Relaxed structures from a DFT study of Ta at the coincidence interface of Ru(0001) with N-terminated TiN(111)

They can include metastable forms and reference structures, such as a clean host or a free molecule. Learned potentials proposed many of the starting structures, and made any amorphous part.

A periodic cell (N52Ru95TaTi39), relaxed in r2SCAN with the first 42 atoms held:
187
Lattice="10.8172 0 0 -5.4086 9.368 0 0 0 21.232" pbc="T T T"
Ti 9.142 0.447 17.533
Ti 2.053 4.12 17.533
Ti -0.006 6.266 17.526
Ti 2.904 6.96 17.526
Ti -2.039 8.423 17.533
Ti 0.849 9.133 17.526
Ti 4.146 1.973 17.613
Ti 7.047 2.635 17.568
Ti -0.863 3.334 17.613
Ti 4.995 4.84 17.568
Ti -2.886 5.515 17.568
Ti 5.872 7.684 17.613
Ti 1.249 1.207 17.658
N 6.658 4.33 18.434
N 5.812 1.442 18.498
N 8.687 2.13 18.496
N 3.737 3.673 18.496
N -1.236 5.042 18.498
N 4.58 6.506 18.498
N -3.269 7.188 18.496
N 1.652 5.78 18.646
N -0.401 7.94 18.646
N 2.496 8.638 18.646
N 2.963 0.699 18.653
N 0.832 2.946 18.653
N 5.36 9.345 18.653
Ru 1.287 4.35 20.306
Ru -1.457 8.971 20.306
Ru 3.917 9.037 20.306
Ru 2.669 1.918 20.371
Ru 5.381 1.933 20.412
Ru 8.085 2.048 20.424
Ru -0.076 2.082 20.371
Ru 3.967 4.235 20.424
Ru 6.658 4.33 20.426
Ru -1.445 4.423 20.412
Ru 2.571 6.641 20.393
Ru 5.22 6.634 20.412
Ru -2.897 6.708 20.424
Ru -0.116 6.714 20.393
Ru -4.254 8.991 20.371
Ru 1.291 9.004 20.393
Ru -0.092 0.434 1.207
Ru 2.61 0.414 1.208
Ru 5.31 0.411 1.221
Ru 8.027 0.424 1.212
Ru 3.966 2.749 1.238
Ru -1.424 2.773 1.238
Ru 1.274 2.762 1.209
Ru -2.799 5.108 1.248
Ru -0.074 5.102 1.223
Ru 2.618 5.101 1.213
Ru 5.321 5.099 1.25
Ru 1.263 7.45 1.21
Ru -4.16 7.459 1.239
Ru -1.445 7.451 1.212
Ru 3.962 7.463 1.223
Ru 6.678 2.771 1.255
Ru 1.287 4.321 3.341
Ru -0.073 6.662 3.342
Ru 2.633 6.658 3.343
Ru -1.425 8.996 3.342
Ru 1.283 9.005 3.348
Ru 3.982 9.006 3.337
Ru -0.064 1.983 3.355
Ru 2.636 1.973 3.354
Ru 5.348 1.972 3.358
Ru 8.044 1.984 3.355
Ru -1.424 4.33 3.365
Ru 3.99 4.313 3.366
Ru 6.691 4.317 3.366
Ru -2.779 6.661 3.354
Ru 5.328 6.657 3.354
Ru -4.131 9.003 3.353
Ru -0.047 0.404 5.486
Ru 2.657 0.418 5.493
Ru 5.358 0.411 5.509
Ru 8.059 0.398 5.494
Ru -1.399 2.752 5.488
Ru 1.301 2.755 5.498
Ru 4.004 2.756 5.493
Ru 6.706 2.757 5.534
Ru -2.751 5.091 5.505
Ru -0.048 5.091 5.524
Ru 2.656 5.098 5.519
Ru 5.364 5.097 5.506
Ru -4.101 7.439 5.495
Ru -1.398 7.438 5.512
Ru 1.3 7.438 5.515
Ru 4.009 7.435 5.514
Ru -0.029 1.96 7.596
Ru 2.676 1.972 7.607
Ru 8.067 1.966 7.618
Ru -1.394 4.306 7.649
Ru 1.326 4.308 7.627
Ru 4.051 4.315 7.644
Ru -2.738 6.63 7.627
Ru 5.385 6.64 7.639
Ru -4.085 8.995 7.602
Ru -1.388 8.996 7.624
Ru 4.025 8.998 7.601
Ru 5.389 1.978 7.664
Ru 6.729 4.298 7.674
Ru -0.025 6.641 7.651
Ru 2.665 6.656 7.651
Ru 1.307 8.996 7.651
Ru 8.086 0.288 9.691
Ru -0.021 0.355 9.651
Ru 5.352 0.406 9.724
Ru 2.689 0.467 9.658
Ru -1.369 2.667 9.653
Ru 1.269 2.743 9.658
Ru 3.958 2.841 9.7
Ru -0.034 5.066 9.736
Ru 2.663 5.114 9.696
Ru -3.981 7.436 9.676
Ru 1.325 7.424 9.727
Ru 4.079 7.401 9.68
Ru -1.335 7.454 9.678
Ru -2.63 5.094 9.78
Ru 5.391 5.167 9.79
Ta 6.797 2.671 10.068
N 6.608 4.344 11.348
N 1.592 5.794 11.422
N 5.784 1.474 11.497
N 8.595 2.216 11.468
N -1.278 5.096 11.475
N 4.505 6.48 11.49
N -0.429 7.957 11.483
N 2.448 8.637 11.491
N 10.74 0.046 11.624
N 2.882 0.708 11.634
N 0.8 2.924 11.606
N 3.674 3.603 11.573
N -3.396 7.247 11.6
Ti 7.47 0.947 12.55
Ti -0.5 1.747 12.469
Ti 2.443 2.393 12.506
Ti 3.247 5.28 12.547
Ti 6.161 6.02 12.507
Ti -1.713 6.786 12.527
Ti 4.1 8.175 12.538
Ti -3.82 8.918 12.499
Ti 4.569 0.251 12.552
Ti 5.309 3.129 12.619
Ti 8.303 3.919 12.558
Ti 0.369 4.61 12.568
Ti 1.21 7.456 12.576
N 9.12 0.492 13.842
N 7.035 2.667 13.824
N -0.885 3.38 13.826
N 4.961 4.825 13.825
N -2.947 5.546 13.824
N -0.036 6.266 13.828
N 2.883 6.975 13.827
N 5.794 7.697 13.846
N 0.802 9.148 13.83
N 1.2 1.221 13.878
N 4.121 1.941 13.862
N 2.033 4.101 13.851
N -2.104 8.432 13.859
Ti 8.696 2.174 15.034
Ti 6.635 4.338 15.028
Ti -1.252 5.067 15.041
Ti 1.642 5.802 15.045
Ti 4.536 6.504 15.03
Ti -3.343 7.213 15.039
Ti -0.42 7.923 15.038
Ti 2.452 8.652 15.037
Ti 10.786 0.014 15.063
Ti 2.9 0.748 15.068
Ti 5.805 1.442 15.052
Ti 0.789 2.902 15.062
Ti 3.706 3.629 15.05
N 7.48 0.966 16.242
N 5.386 3.133 16.221
N 8.307 3.855 16.217
N 3.301 5.297 16.245
N 6.224 6.027 16.218
N -1.676 6.749 16.241
N 4.561 0.252 16.256
N -0.422 1.691 16.281
N 2.465 2.401 16.287
N 0.4 4.577 16.257
N 1.234 7.458 16.264
N 4.144 8.178 16.252
N -3.768 8.913 16.278

A periodic cell (N52Ru95TaTi39), relaxed in r2SCAN with the first 42 atoms held:
187
Lattice="10.8172 0 0 -5.4086 9.368 0 0 0 21.232" pbc="T T T"
Ti 9.142 0.447 17.533
Ti 2.053 4.12 17.533
Ti -0.006 6.266 17.526
Ti 2.904 6.96 17.526
Ti -2.039 8.423 17.533
Ti 0.849 9.133 17.526
Ti 4.146 1.973 17.613
Ti 7.047 2.635 17.568
Ti -0.863 3.334 17.613
Ti 4.995 4.84 17.568
Ti -2.886 5.515 17.568
Ti 5.872 7.684 17.613
Ti 1.249 1.207 17.658
N 6.658 4.33 18.434
N 5.812 1.442 18.498
N 8.687 2.13 18.496
N 3.737 3.673 18.496
N -1.236 5.042 18.498
N 4.58 6.506 18.498
N -3.269 7.188 18.496
N 1.652 5.78 18.646
N -0.401 7.94 18.646
N 2.496 8.638 18.646
N 2.963 0.699 18.653
N 0.832 2.946 18.653
N 5.36 9.345 18.653
Ru 1.287 4.35 20.306
Ru -1.457 8.971 20.306
Ru 3.917 9.037 20.306
Ru 2.669 1.918 20.371
Ru 5.381 1.933 20.412
Ru 8.085 2.048 20.424
Ru -0.076 2.082 20.371
Ru 3.967 4.235 20.424
Ru 6.658 4.33 20.426
Ru -1.445 4.423 20.412
Ru 2.571 6.641 20.393
Ru 5.22 6.634 20.412
Ru -2.897 6.708 20.424
Ru -0.116 6.714 20.393
Ru -4.254 8.991 20.371
Ru 1.291 9.004 20.393
Ru -0.108 0.436 1.21
Ru 2.595 0.419 1.21
Ru 5.292 0.414 1.221
Ru 8.014 0.43 1.209
Ru -1.439 2.776 1.239
Ru 1.259 2.769 1.21
Ru 3.949 2.751 1.239
Ru 6.662 2.775 1.248
Ru -2.815 5.113 1.248
Ru -0.086 5.107 1.22
Ru 2.6 5.105 1.209
Ru 5.307 5.104 1.248
Ru -4.174 7.465 1.239
Ru -1.461 7.457 1.208
Ru 1.248 7.453 1.218
Ru 3.948 7.471 1.221
Ru 1.255 4.332 3.35
Ru -0.107 6.672 3.343
Ru 2.601 6.669 3.343
Ru -1.458 9.005 3.35
Ru 1.251 9.015 3.343
Ru 3.946 9.02 3.349
Ru -0.1 1.992 3.358
Ru 2.603 1.981 3.358
Ru 5.314 1.984 3.353
Ru 8.011 1.993 3.35
Ru -1.457 4.34 3.354
Ru 3.958 4.324 3.351
Ru 6.657 4.33 3.361
Ru -2.815 6.67 3.351
Ru 5.297 6.665 3.353
Ru -4.167 9.014 3.357
Ru -0.104 0.425 5.5
Ru 2.601 0.43 5.501
Ru 5.294 0.433 5.506
Ru 8.009 0.427 5.5
Ru -1.456 2.763 5.497
Ru 1.243 2.77 5.501
Ru 3.945 2.771 5.496
Ru 6.65 2.775 5.506
Ru -2.81 5.105 5.507
Ru -0.104 5.101 5.507
Ru 2.598 5.111 5.5
Ru 5.311 5.114 5.506
Ru -4.157 7.458 5.497
Ru -1.457 7.455 5.5
Ru 1.246 7.453 5.529
Ru 3.961 7.46 5.505
Ru -0.105 1.985 7.611
Ru 2.598 1.99 7.611
Ru 5.306 1.998 7.643
Ru 7.988 2.002 7.632
Ru -1.468 4.325 7.643
Ru 1.257 4.335 7.614
Ru 3.974 4.338 7.632
Ru -2.812 6.648 7.632
Ru -0.09 6.666 7.628
Ru 2.597 6.688 7.627
Ru 5.313 6.664 7.641
Ru -4.159 9.015 7.611
Ru -1.458 9.003 7.614
Ru 1.234 9.004 7.628
Ru 3.943 9.02 7.613
Ru 6.656 4.33 7.68
Ru -0.087 0.376 9.66
Ru 7.996 0.392 9.673
Ru 2.632 0.468 9.66
Ru 5.279 0.479 9.704
Ru -1.492 2.675 9.692
Ru 1.196 2.779 9.66
Ru 3.889 2.844 9.691
Ru -0.141 5.064 9.702
Ru 2.577 5.139 9.672
Ru 4.011 7.446 9.701
Ru -4.064 7.469 9.691
Ru -1.424 7.458 9.674
Ru 6.588 2.721 9.786
Ru -2.735 5.074 9.785
Ru 5.296 5.195 9.784
Ta 1.248 7.453 10.012
N 6.659 4.33 11.29
N 5.853 1.417 11.482
N -1.231 5.093 11.483
N 1.634 5.848 11.462
N 4.535 6.486 11.482
N -0.334 7.927 11.46
N 2.447 8.59 11.462
N 10.781 0.02 11.629
N 2.923 0.69 11.629
N 8.77 2.164 11.574
N 0.861 2.918 11.629
N 3.724 3.588 11.574
N -3.335 7.245 11.572
Ti 7.53 0.962 12.538
Ti -0.394 1.718 12.508
Ti 2.513 2.379 12.507
Ti 5.424 3.092 12.487
Ti 8.351 3.883 12.488
Ti 3.304 5.262 12.538
Ti 6.203 6.023 12.486
Ti -1.675 6.772 12.54
Ti -3.777 8.898 12.508
Ti 4.597 0.238 12.563
Ti 0.419 4.595 12.562
Ti 4.142 8.164 12.561
Ti 1.249 7.456 12.737
N 4.171 1.936 13.838
N 7.067 2.657 13.801
N -0.841 3.376 13.838
N 5.004 4.815 13.8
N -2.914 5.522 13.8
N 5.826 7.682 13.837
N 9.151 0.476 13.85
N 1.249 1.209 13.894
N 2.073 4.099 13.851
N -0.012 6.249 13.854
N 2.923 6.964 13.855
N -2.068 8.419 13.851
N 0.836 9.149 13.855
Ti 5.827 1.425 15.036
Ti 8.734 2.169 15.034
Ti 3.747 3.615 15.033
Ti 6.658 4.331 14.998
Ti -1.228 5.065 15.035
Ti 4.557 6.504 15.035
Ti -3.325 7.21 15.034
Ti 0 0.001 15.071
Ti 2.919 0.73 15.072
Ti 0.828 2.895 15.071
Ti 1.672 5.788 15.063
Ti -0.406 7.92 15.064
Ti 2.482 8.654 15.063
N 7.498 0.97 16.244
N 5.407 3.131 16.209
N 8.322 3.848 16.209
N 3.327 5.284 16.244
N 6.245 6.014 16.209
N -1.668 6.739 16.244
N 4.577 0.252 16.26
N -0.402 1.688 16.284
N 2.49 2.398 16.284
N 0.414 4.569 16.26
N 1.249 7.453 16.275
N 4.166 8.173 16.26
N -3.749 8.906 16.284

A periodic cell (N52Ru95TaTi39), relaxed in r2SCAN with the first 42 atoms held:
187
Lattice="10.8172 0 0 -5.4086 9.368 0 0 0 21.232" pbc="T T T"
Ti 9.142 0.447 17.533
Ti 2.053 4.12 17.533
Ti -0.006 6.266 17.526
Ti 2.904 6.96 17.526
Ti -2.039 8.423 17.533
Ti 0.849 9.133 17.526
Ti 4.146 1.973 17.613
Ti 7.047 2.635 17.568
Ti -0.863 3.334 17.613
Ti 4.995 4.84 17.568
Ti -2.886 5.515 17.568
Ti 5.872 7.684 17.613
Ti 1.249 1.207 17.658
N 6.658 4.33 18.434
N 5.812 1.442 18.498
N 8.687 2.13 18.496
N 3.737 3.673 18.496
N -1.236 5.042 18.498
N 4.58 6.506 18.498
N -3.269 7.188 18.496
N 1.652 5.78 18.646
N -0.401 7.94 18.646
N 2.496 8.638 18.646
N 2.963 0.699 18.653
N 0.832 2.946 18.653
N 5.36 9.345 18.653
Ru 1.287 4.35 20.306
Ru -1.457 8.971 20.306
Ru 3.917 9.037 20.306
Ru 2.669 1.918 20.371
Ru 5.381 1.933 20.412
Ru 8.085 2.048 20.424
Ru -0.076 2.082 20.371
Ru 3.967 4.235 20.424
Ru 6.658 4.33 20.426
Ru -1.445 4.423 20.412
Ru 2.571 6.641 20.393
Ru 5.22 6.634 20.412
Ru -2.897 6.708 20.424
Ru -0.116 6.714 20.393
Ru -4.254 8.991 20.371
Ru 1.291 9.004 20.393
Ru 2.622 0.444 1.206
Ru 5.323 0.441 1.223
Ru -0.081 0.465 1.211
Ru 8.041 0.455 1.212
Ru -1.411 2.802 1.245
Ru 1.284 2.795 1.207
Ru 3.978 2.779 1.239
Ru 6.689 2.803 1.247
Ru -2.79 5.137 1.248
Ru -0.06 5.133 1.221
Ru 2.627 5.133 1.214
Ru -4.149 7.49 1.24
Ru -1.435 7.482 1.21
Ru 1.276 7.479 1.208
Ru 3.973 7.499 1.223
Ru 5.335 5.131 1.251
Ru -0.047 6.73 3.334
Ru 2.657 6.728 3.347
Ru -1.404 9.064 3.335
Ru 1.31 9.07 3.339
Ru 2.66 2.04 3.356
Ru 5.369 2.042 3.354
Ru -0.043 2.053 3.366
Ru 8.072 2.051 3.355
Ru -1.398 4.393 3.356
Ru 1.309 4.39 3.354
Ru 4.011 4.383 3.355
Ru 6.713 4.386 3.372
Ru -2.76 6.728 3.352
Ru 5.351 6.724 3.358
Ru -4.112 9.069 3.353
Ru 4.004 9.079 3.353
Ru -0.011 0.51 5.497
Ru 2.696 0.519 5.483
Ru 5.402 0.526 5.501
Ru 8.105 0.528 5.516
Ru -1.363 2.866 5.529
Ru 1.344 2.864 5.494
Ru 4.048 2.868 5.495
Ru 6.753 2.87 5.497
Ru -2.711 5.204 5.495
Ru 0.001 5.211 5.506
Ru 2.696 5.209 5.518
Ru 5.409 5.214 5.52
Ru -4.062 7.551 5.5
Ru -1.353 7.552 5.494
Ru 1.347 7.556 5.512
Ru 4.05 7.557 5.53
Ru 0.004 2.109 7.625
Ru 2.737 2.102 7.591
Ru 5.437 2.123 7.62
Ru -1.325 4.451 7.646
Ru 1.366 4.452 7.628
Ru 4.096 4.46 7.628
Ru -2.679 6.781 7.614
Ru 0.033 6.795 7.635
Ru 2.724 6.805 7.646
Ru 5.431 6.794 7.648
Ru -4.031 9.14 7.602
Ru -1.335 9.137 7.597
Ru 8.14 2.132 7.674
Ru 6.791 4.456 7.658
Ru 1.382 9.154 7.654
Ru 4.058 9.165 7.652
Ru 2.751 0.579 9.65
Ru 1.41 2.876 9.634
Ru 0.046 0.464 9.674
Ru 5.441 0.659 9.671
Ru 4.046 2.975 9.679
Ru 6.713 2.974 9.743
Ru -2.61 5.294 9.716
Ru 2.71 5.261 9.679
Ru -3.926 7.579 9.665
Ru -1.228 7.629 9.68
Ru 1.428 7.648 9.706
Ru 4.106 7.563 9.699
Ru 8.134 0.576 9.809
Ru 0.138 5.309 9.771
Ru 5.462 5.315 9.786
Ta -1.155 2.948 10.054
N -1.306 4.833 11.317
N 6.537 4.265 11.424
N 1.574 5.698 11.437
N 2.442 8.544 11.448
N 8.65 1.98 11.503
N 0.658 2.795 11.531
N 4.489 6.41 11.46
N 2.83 0.656 11.64
N 5.771 1.319 11.564
N 3.656 3.529 11.585
N -3.44 7.15 11.582
N -0.479 7.834 11.553
N 5.328 9.311 11.623
Ti 4.498 0.132 12.507
Ti 2.384 2.342 12.492
Ti 5.326 2.993 12.477
Ti 6.128 5.917 12.531
Ti -1.757 6.618 12.452
Ti -3.834 8.813 12.508
Ti 7.442 0.851 12.593
Ti -0.465 1.582 12.635
Ti 8.196 3.769 12.572
Ti 0.361 4.516 12.569
Ti 3.234 5.21 12.551
Ti 1.186 7.382 12.568
Ti 4.093 8.076 12.562
N 7.006 2.589 13.82
N -0.906 3.305 13.833
N 2 4.026 13.832
N 4.931 4.758 13.828
N -2.964 5.458 13.802
N -0.065 6.181 13.808
N 2.858 6.908 13.826
N -2.128 8.343 13.846
N 0.769 9.068 13.84
N 9.095 0.408 13.87
N 1.197 1.151 13.891
N 4.091 1.88 13.852
N 5.778 7.627 13.854
Ti 5.778 1.391 15.034
Ti 3.687 3.581 15.038
Ti 6.602 4.278 15.015
Ti -1.273 4.991 15.025
Ti 1.623 5.739 15.033
Ti -3.358 7.142 15.021
Ti -0.441 7.853 15.023
Ti 2.443 8.591 15.042
Ti 2.859 0.696 15.066
Ti 8.694 2.119 15.059
Ti 0.771 2.85 15.079
Ti 4.513 6.469 15.05
Ti 5.363 9.318 15.087
N 4.548 0.21 16.242
N 7.461 0.93 16.242
N 5.365 3.089 16.215
N 8.289 3.815 16.215
N 3.292 5.261 16.242
N 6.21 5.983 16.213
N -1.691 6.704 16.233
N -0.43 1.658 16.295
N 2.462 2.366 16.285
N 0.386 4.546 16.257
N 1.22 7.424 16.26
N 4.132 8.141 16.266
N -3.769 8.868 16.279

A periodic cell (N52Ru95TaTi39), relaxed in r2SCAN with the first 42 atoms held:
187
Lattice="10.8172 0 0 -5.4086 9.368 0 0 0 21.232" pbc="T T T"
Ti 9.142 0.447 17.533
Ti 2.053 4.12 17.533
Ti -0.006 6.266 17.526
Ti 2.904 6.96 17.526
Ti -2.039 8.423 17.533
Ti 0.849 9.133 17.526
Ti 4.146 1.973 17.613
Ti 7.047 2.635 17.568
Ti -0.863 3.334 17.613
Ti 4.995 4.84 17.568
Ti -2.886 5.515 17.568
Ti 5.872 7.684 17.613
Ti 1.249 1.207 17.658
N 6.658 4.33 18.434
N 5.812 1.442 18.498
N 8.687 2.13 18.496
N 3.737 3.673 18.496
N -1.236 5.042 18.498
N 4.58 6.506 18.498
N -3.269 7.188 18.496
N 1.652 5.78 18.646
N -0.401 7.94 18.646
N 2.496 8.638 18.646
N 2.963 0.699 18.653
N 0.832 2.946 18.653
N 5.36 9.345 18.653
Ru 1.287 4.35 20.306
Ru -1.457 8.971 20.306
Ru 3.917 9.037 20.306
Ru 2.669 1.918 20.371
Ru 5.381 1.933 20.412
Ru 8.085 2.048 20.424
Ru -0.076 2.082 20.371
Ru 3.967 4.235 20.424
Ru 6.658 4.33 20.426
Ru -1.445 4.423 20.412
Ru 2.571 6.641 20.393
Ru 5.22 6.634 20.412
Ru -2.897 6.708 20.424
Ru -0.116 6.714 20.393
Ru -4.254 8.991 20.371
Ru 1.291 9.004 20.393
Ru -0.107 0.448 1.208
Ru 2.591 0.431 1.209
Ru 5.293 0.427 1.223
Ru 8.01 0.443 1.211
Ru -1.441 2.789 1.237
Ru 1.258 2.78 1.207
Ru 3.948 2.766 1.241
Ru 6.659 2.787 1.249
Ru -2.816 5.124 1.246
Ru -0.089 5.121 1.22
Ru 2.601 5.117 1.211
Ru 5.305 5.116 1.249
Ru -4.176 7.478 1.237
Ru -1.462 7.469 1.21
Ru 1.247 7.466 1.207
Ru 3.947 7.481 1.229
Ru 8.008 2.021 3.349
Ru 1.252 4.357 3.338
Ru -2.814 6.696 3.349
Ru -0.11 6.7 3.336
Ru 2.598 6.697 3.343
Ru -1.461 9.033 3.34
Ru 1.249 9.04 3.347
Ru 3.945 9.044 3.341
Ru -0.102 2.019 3.352
Ru 2.6 2.009 3.357
Ru 5.31 2.01 3.358
Ru -1.459 4.368 3.351
Ru 3.953 4.356 3.362
Ru 6.655 4.355 3.358
Ru 5.292 6.696 3.358
Ru -4.17 9.04 3.364
Ru -0.105 0.467 5.49
Ru 2.598 0.477 5.495
Ru 5.296 0.473 5.517
Ru 7.989 0.474 5.498
Ru -1.461 2.809 5.486
Ru 1.24 2.812 5.494
Ru 3.941 2.823 5.503
Ru 6.64 2.821 5.503
Ru -2.813 5.149 5.5
Ru -0.109 5.153 5.511
Ru 2.596 5.154 5.501
Ru 5.301 5.159 5.504
Ru -4.157 7.499 5.488
Ru -1.456 7.496 5.507
Ru 1.239 7.503 5.499
Ru 3.948 7.499 5.541
Ru -0.112 2.041 7.596
Ru 2.589 2.049 7.608
Ru 5.293 2.059 7.638
Ru 7.98 2.065 7.62
Ru -1.47 4.383 7.645
Ru 1.244 4.383 7.605
Ru 3.967 4.42 7.642
Ru -2.806 6.694 7.623
Ru -0.099 6.729 7.642
Ru 2.595 6.746 7.649
Ru 5.305 6.731 7.648
Ru -4.157 9.066 7.597
Ru -1.472 9.066 7.609
Ru 1.241 9.063 7.65
Ru 3.944 9.08 7.607
Ru 6.646 4.393 7.673
Ru -0.05 0.435 9.643
Ru 2.62 0.523 9.658
Ru 5.293 0.548 9.684
Ru 7.953 0.52 9.692
Ru -1.493 2.731 9.68
Ru 1.184 2.818 9.655
Ru 6.562 2.822 9.749
Ru 3.882 2.927 9.684
Ru -0.126 5.141 9.696
Ru 2.519 5.194 9.685
Ru -4.018 7.524 9.674
Ru -1.416 7.532 9.687
Ru 1.22 7.544 9.746
Ru -2.747 5.133 9.791
Ru 5.286 5.269 9.807
Ta 3.907 7.586 9.95
N 6.65 4.319 11.325
N 2.58 8.542 11.388
N 5.867 1.379 11.491
N 8.757 2.104 11.539
N -1.234 5.051 11.468
N 1.677 5.737 11.513
N 4.566 6.457 11.54
N -0.372 7.892 11.472
N 2.911 0.662 11.631
N 0.862 2.873 11.629
N 3.746 3.536 11.607
N -3.362 7.213 11.578
N 5.32 9.292 11.603
Ti 4.598 0.19 12.533
Ti 7.533 0.906 12.548
Ti -0.399 1.662 12.482
Ti 2.511 2.344 12.514
Ti 5.442 3.04 12.483
Ti 8.356 3.828 12.476
Ti 0.427 4.561 12.545
Ti 3.317 5.213 12.546
Ti 6.232 5.968 12.524
Ti -1.674 6.734 12.519
Ti -3.792 8.868 12.504
Ti 1.246 7.4 12.592
Ti 4.158 8.143 12.743
N 4.176 1.903 13.849
N 7.078 2.624 13.799
N -0.842 3.339 13.832
N 5.008 4.783 13.827
N -2.906 5.495 13.802
N -0.002 6.221 13.824
N -2.067 8.392 13.848
N 0.846 9.105 13.82
N 9.159 0.462 13.871
N 1.245 1.178 13.887
N 2.074 4.062 13.861
N 2.908 6.927 13.86
N 5.838 7.661 13.87
Ti 5.828 1.4 15.032
Ti 8.74 2.128 15.026
Ti 3.752 3.589 15.048
Ti 6.666 4.297 15.006
Ti -1.236 5.039 15.028
Ti 1.678 5.776 15.044
Ti -3.325 7.193 15.035
Ti -0.393 7.896 15.035
Ti 2.926 0.704 15.067
Ti 0.826 2.872 15.069
Ti 4.566 6.477 15.071
Ti 2.468 8.622 15.067
Ti -5.4 9.356 15.091
N 7.494 0.951 16.244
N 5.411 3.106 16.212
N 8.33 3.833 16.208
N 3.324 5.268 16.249
N 6.25 5.993 16.216
N -1.66 6.723 16.236
N 4.58 0.232 16.253
N -0.4 1.679 16.291
N 2.491 2.383 16.282
N 0.414 4.555 16.252
N 1.243 7.438 16.271
N 4.162 8.158 16.269
N -3.742 8.894 16.289
